Relaxed structures from a DFT study of the reaction O-H* + TiBr4 → O-TiBr3* + HBr (first ligand exchange) on α-cristobalite SiO2(101) with 4.9 single silanols per nm²

They can include metastable forms, forms that only their symmetry keeps from distorting, and reference structures, such as a clean host or a free molecule. Many lattices were held, and may come from another functional. Learned potentials proposed many of the starting structures, and made any amorphous part.

A slab (3 Br, 15 H, 64 O, 32 Si and 1 Ti atoms), relaxed in r2SCAN+rVV10 with the first 40 atoms held:
115
Lattice="12.8567 0 0 -2.0524 12.6918 0 0 0 25" pbc="T T F"
H 7.08 2.814 6
H 3.353 5.987 6
H -0.375 9.16 6
H 8.755 12.333 6
H 1.73 0.184 6.474
H 10.859 3.357 6.474
H 7.132 6.53 6.474
H 3.405 9.703 6.474
O 5.86 1.102 7.332
O 2.133 4.275 7.332
O 11.262 7.448 7.332
O 7.535 10.621 7.332
Si 6.589 2.542 7.355
Si 2.862 5.715 7.355
Si -0.866 8.888 7.355
Si 8.264 12.061 7.355
Si 2.254 0.295 7.843
O 9.267 0.518 7.774
Si 11.383 3.467 7.843
O 5.539 3.691 7.774
Si 7.656 6.64 7.843
O 1.812 6.864 7.774
Si 3.929 9.813 7.843
O 10.941 10.037 7.774
O 0 2.816 7.898
O 9.129 5.989 7.898
O 5.402 9.162 7.898
O 1.675 12.335 7.898
Si 5.232 0.017 8.345
O 2.383 1.84 8.29
Si 1.505 3.19 8.345
O 11.512 5.013 8.29
Si 10.634 6.363 8.345
O 7.785 8.186 8.29
Si 6.907 9.536 8.345
O 4.058 11.358 8.29
O 7.806 2.577 8.414
O 4.078 5.75 8.414
O 0.351 8.923 8.414
O 9.481 12.096 8.414
Si 9.108 1.722 8.85
O 10.409 2.677 8.865
Si 5.378 4.891 8.853
O 6.68 5.848 8.865
Si 1.651 8.066 8.858
O 2.954 9.023 8.866
Si 10.776 11.237 8.85
O -0.773 12.188 8.868
O 5.256 0.641 9.833
O 1.53 3.832 9.824
O 10.669 7.012 9.818
O 6.916 10.169 9.829
O 5.189 4.3 10.346
O 10.528 10.664 10.338
O 8.933 1.155 10.354
O 1.468 7.51 10.366
O 0.103 2.15 11.242
O 9.182 5.355 11.205
Si 9.979 6.765 11.249
Si 4.579 0.409 11.276
Si 0.864 3.581 11.267
O 5.447 8.537 11.277
Si 6.256 9.939 11.281
O 1.718 11.699 11.263
O 3.577 1.632 11.599
O -0.167 4.779 11.599
O 8.963 7.976 11.569
O 5.257 11.171 11.606
Si 9.42 1.391 11.882
Si 5.664 4.527 11.879
Si 1.923 7.708 11.911
Si 11.037 10.846 11.863
O -0.351 10.198 12.012
O 10.881 0.766 12.147
O 7.139 3.921 12.132
O 5.776 6.097 12.226
O 3.395 7.104 12.168
O 9.536 2.957 12.252
O 2.017 9.271 12.323
O -1.669 12.406 12.257
O 5.74 0.422 12.408
Si 12.438 1.111 12.382
O 2.024 3.616 12.396
Si 8.681 4.323 12.359
O 11.13 6.769 12.386
Si 4.947 7.472 12.403
O 7.423 9.955 12.4
Si 1.162 10.64 12.359
Si -0.405 5.906 12.743
Si 8.734 9.072 12.744
Si 5.048 12.309 12.732
O 8.349 0.63 12.829
Si 3.345 2.751 12.751
O 4.618 3.746 12.837
O 0.864 6.905 12.837
O 10.008 10.068 12.84
O -0.175 1.787 13.843
O 8.909 5.032 13.811
O 1.298 11.401 13.793
O 5.181 8.093 13.883
O 8.401 8.31 14.142
H 0.736 1.752 14.172
O 2.994 2.023 14.164
H 9.812 4.976 14.161
O -0.767 5.188 14.16
H 8.71 7.4 14.238
H 6.096 8.153 14.193
O 4.863 11.579 14.18
H 3.405 1.167 14.337
H -0.365 4.331 14.344
H 1.488 10.852 14.567
Ti 4.651 11.049 15.842
Br 2.869 9.519 16.093
Br 6.639 10.128 16.624
Br 6.18 0.271 17.069

A slab (3 Br, 15 H, 64 O, 32 Si and 1 Ti atoms), relaxed in r2SCAN+rVV10 with the first 40 atoms held:
115
Lattice="12.8567 0 0 -2.0524 12.6918 0 0 0 25" pbc="T T F"
H 7.08 2.814 6
H 3.353 5.987 6
H -0.375 9.16 6
H 8.755 12.333 6
H 1.73 0.184 6.474
H 10.859 3.357 6.474
H 7.132 6.53 6.474
H 3.405 9.703 6.474
O 5.86 1.102 7.332
O 2.133 4.275 7.332
O 11.262 7.448 7.332
O 7.535 10.621 7.332
Si 6.589 2.542 7.355
Si 2.862 5.715 7.355
Si -0.866 8.888 7.355
Si 8.264 12.061 7.355
Si 2.254 0.294 7.843
O 9.266 0.518 7.774
Si 11.383 3.467 7.843
O 5.539 3.691 7.774
Si 7.656 6.64 7.843
O 1.812 6.864 7.774
Si 3.929 9.813 7.843
O 10.942 10.037 7.774
O 0 2.816 7.898
O 9.129 5.989 7.898
O 5.402 9.162 7.898
O 1.675 12.335 7.898
Si 5.232 0.017 8.345
O 2.383 1.84 8.29
Si 1.505 3.19 8.345
O 11.512 5.013 8.29
Si 10.634 6.363 8.345
O 7.785 8.186 8.29
Si 6.907 9.536 8.345
O 4.058 11.358 8.29
O 7.806 2.577 8.414
O 4.078 5.75 8.414
O 0.351 8.923 8.414
O 9.48 12.096 8.414
Si 10.775 11.239 8.849
Si 9.104 1.719 8.851
O 10.41 2.671 8.866
Si 5.381 4.894 8.852
O 6.682 5.851 8.865
Si 1.652 8.066 8.853
O 2.953 9.023 8.868
O -0.772 12.187 8.87
O 5.25 0.63 9.843
O 1.537 3.805 9.836
O 10.674 7.01 9.821
O 6.946 10.186 9.817
O 8.883 1.144 10.341
O 10.527 10.667 10.34
O 5.208 4.329 10.355
O 1.464 7.491 10.353
O 9.269 5.294 11.217
O 5.486 8.504 11.199
Si 4.623 0.408 11.314
O 0.105 2.131 11.275
Si 0.893 3.547 11.291
Si 10.019 6.729 11.263
Si 6.274 9.92 11.253
O 1.742 11.699 11.298
O -0.127 4.757 11.621
O 8.973 7.908 11.612
O 5.252 11.118 11.594
O 3.63 1.628 11.668
Si 9.406 1.322 11.862
Si 5.712 4.547 11.88
Si 1.951 7.681 11.887
Si 11.034 10.826 11.866
O 10.876 0.675 12.016
O -0.348 10.175 11.994
O 7.182 3.926 12.117
O 3.431 7.089 12.116
O 9.552 2.881 12.266
O 5.828 6.114 12.262
O 2.047 9.251 12.279
Si 1.168 10.596 12.321
O -1.669 12.376 12.302
O 5.785 0.378 12.436
Si 12.402 1.068 12.367
O 2.055 3.577 12.413
Si 8.736 4.27 12.364
O 11.183 6.759 12.387
Si 4.976 7.48 12.355
O 7.435 9.916 12.378
O 8.371 0.551 12.831
Si 3.404 2.772 12.801
O 4.667 3.782 12.842
Si -0.36 5.89 12.756
O 0.914 6.885 12.839
Si 8.738 9.038 12.751
O 10.02 10.024 12.837
Si 5.07 12.215 12.78
O 12.555 1.768 13.827
O 8.962 4.971 13.82
O 5.176 8.202 13.805
O 1.264 11.238 13.828
H 9.865 4.92 14.168
O -0.718 5.188 14.181
H 6.077 8.178 14.163
O 8.374 8.327 14.17
H 4.909 10.514 14.218
O 4.901 11.479 14.209
O 3.128 2.138 14.264
H 8.725 7.441 14.324
H -0.28 4.354 14.387
H 0.179 1.273 14.501
H 3.868 1.805 14.785
Ti 1.032 11.253 15.569
Br -1.202 11.846 15.997
Br 1.416 9.084 16.312
Br 4.564 0.062 16.599

A slab (3 Br, 15 H, 64 O, 32 Si and 1 Ti atoms), relaxed in r2SCAN+rVV10 with the first 40 atoms held:
115
Lattice="12.8567 0 0 -2.0524 12.6918 0 0 0 25" pbc="T T F"
H 7.08 2.814 6
H 3.353 5.987 6
H -0.375 9.16 6
H 8.755 12.333 6
H 1.73 0.184 6.474
H 10.859 3.357 6.474
H 7.132 6.53 6.474
H 3.405 9.703 6.474
O 5.86 1.102 7.332
O 2.133 4.275 7.332
O 11.262 7.448 7.332
O 7.535 10.621 7.332
Si 6.589 2.542 7.355
Si 2.862 5.715 7.355
Si -0.866 8.888 7.355
Si 8.264 12.061 7.355
Si 2.254 0.294 7.843
O 9.266 0.518 7.774
Si 11.383 3.467 7.843
O 5.539 3.691 7.774
Si 7.656 6.64 7.843
O 1.812 6.864 7.774
Si 3.929 9.813 7.843
O 10.942 10.037 7.774
O 0 2.816 7.898
O 9.129 5.989 7.898
O 5.402 9.162 7.898
O 1.675 12.335 7.898
Si 5.232 0.017 8.345
O 2.383 1.84 8.29
Si 1.505 3.19 8.345
O 11.512 5.013 8.29
Si 10.634 6.363 8.345
O 7.785 8.186 8.29
Si 6.907 9.536 8.345
O 4.058 11.358 8.29
O 7.806 2.577 8.414
O 4.078 5.75 8.414
O 0.351 8.923 8.414
O 9.48 12.096 8.414
Si 9.107 1.719 8.855
O 10.409 2.676 8.865
Si 5.379 4.893 8.854
O 6.682 5.848 8.865
Si 1.651 8.064 8.852
O 2.952 9.023 8.868
Si 10.775 11.238 8.85
O -0.772 12.187 8.869
O 5.242 0.638 9.841
O 1.521 3.832 9.822
O 10.669 7.011 9.82
O 6.937 10.183 9.819
O 1.464 7.478 10.348
O 10.532 10.665 10.341
O 8.927 1.152 10.357
O 5.192 4.329 10.358
O 0.112 2.13 11.247
O 9.229 5.318 11.211
O 5.463 8.515 11.209
Si 4.606 0.417 11.307
Si 0.863 3.567 11.266
Si 9.994 6.745 11.255
Si 6.258 9.929 11.255
O 1.726 11.709 11.289
O -0.175 4.758 11.609
O 8.958 7.936 11.587
O 5.243 11.136 11.591
O 3.61 1.638 11.661
Si 9.405 1.352 11.894
Si 5.683 4.551 11.888
Si 1.935 7.678 11.885
Si 11.028 10.836 11.87
O -0.355 10.187 12.021
O 10.881 0.744 12.132
O 7.152 3.933 12.127
O 3.413 7.091 12.14
O 9.523 2.917 12.285
O 5.804 6.117 12.263
O 2.035 9.251 12.255
Si 1.168 10.603 12.321
O -1.67 12.39 12.282
O 5.768 0.397 12.429
Si 12.432 1.097 12.386
O 2.032 3.618 12.379
Si 8.701 4.301 12.368
O 11.151 6.771 12.386
Si 4.959 7.489 12.365
O 7.416 9.929 12.383
Si -0.393 5.895 12.746
Si 8.724 9.05 12.743
O 8.353 0.568 12.833
Si 3.361 2.79 12.779
O 0.887 6.884 12.827
O 10.002 10.042 12.835
Si 5.051 12.232 12.775
O 4.636 3.781 12.851
O -0.194 1.781 13.847
O 8.922 5.026 13.814
O 5.18 8.202 13.815
O 1.312 11.238 13.824
O 8.368 8.308 14.148
H 0.703 1.721 14.207
O 2.974 2.158 14.223
H 9.823 4.971 14.169
O -0.753 5.195 14.171
H 6.086 8.175 14.159
H 4.923 10.532 14.227
O 4.852 11.495 14.201
H 8.678 7.4 14.256
H -0.35 4.34 14.364
H 3.634 1.711 14.77
Ti 1.357 11.102 15.58
Br 2.382 9.08 16.098
Br -0.867 11.086 16.277
Br 4.543 0.241 16.535
